Relaxed surfaces of Ta5Se2 (I4/mmm)

Miller indices refer to the conventional cell with roughly a = 3.4 Å, c = 23.3 Å. A slab's termination, or an adsorbate's site, needn't be the most stable one. Unless it was free, the lattice is the bulk crystal's, which may come from another functional.

A (001) slab (2 Se and 5 Ta atoms), relaxed in r2SCAN+rVV10:
7
Lattice="3.3533 0 0 0 3.3533 0 0 0 23.7943" pbc="T T F"
Se 0 0 7.438
Ta 1.677 1.677 8.683
Ta 0 0 10.297
Ta 1.677 1.677 11.897
Ta 0 0 13.497
Ta 1.677 1.677 15.111
Se 0 0 16.356
